Relaxed crystal structures

Ag3Cu3Ta2Te8 (R3m), relaxed in r2SCAN:
{"group": "R3m", "cell": {"a": 8.689, "c": 21.732}, "sites": [["Ta", "3a", 0, 0, 0.9895], ["Ta", "3a", 0, 0, 0.4964], ["Ag", "9b", 0.1719, 0.8281, 0.0714], ["Cu", "9b", 0.8315, 0.1685, 0.9114], ["Te", "3a", 0, 0, 0.1127], ["Te", "3a", 0, 0, 0.6187], ["Te", "9b", 0.1651, 0.8349, 0.9446], ["Te", "9b", 0.1693, 0.8307, 0.459]]}

Cu2AuTaTe4 (P-42m), relaxed in r2SCAN:
{"group": "P-42m", "cell": {"a": 6.014, "c": 6.164}, "sites": [["Ta", "1a", 0, 0, 0], ["Au", "1c", 0, 0, 0.5], ["Cu", "2e", 0.5, 0, 0], ["Te", "4n", 0.2615, 0.2615, 0.2394]]}

AgCu2TaTe4 (P-42m), relaxed in r2SCAN:
{"group": "P-42m", "cell": {"a": 5.997, "c": 6.362}, "sites": [["Ta", "1a", 0, 0, 0], ["Ag", "1c", 0, 0, 0.5], ["Cu", "2e", 0.5, 0, 0], ["Te", "4n", 0.2602, 0.2602, 0.234]]}

Cu3TaTe4 (Fmm2), relaxed in r2SCAN:
{"group": "Fmm2", "cell": {"a": 8.373, "b": 8.362, "c": 12.155}, "sites": [["Ta", "4a", 0, 0, 0], ["Cu", "8b", 0.25, 0.25, 0.0013], ["Cu", "4a", 0, 0, 0.2349], ["Te", "8d", 0.2601, 0, 0.1275], ["Te", "8c", 0, 0.2542, 0.8738]]}

Cu3TaTe4 (Pc), relaxed in r2SCAN:
{"group": "Pc", "cell": {"a": 13.886, "b": 4.07, "c": 6.946, "beta": 91.01}, "sites": [["Cu", "2a", 0, 0.0527, 0], ["Cu", "2a", 0.2412, 0.269, 0.7206], ["Cu", "2a", 0.4898, 0.2496, 0.0629], ["Ta", "2a", 0.7935, 0.1588, 0.4041], ["Te", "2a", 0.1702, 0.2288, 0.0526], ["Te", "2a", 0.4239, 0.2496, 0.7249], ["Te", "2a", 0.6777, 0.305, 0.073], ["Te", "2a", 0.9108, 0.3272, 0.7262]]}
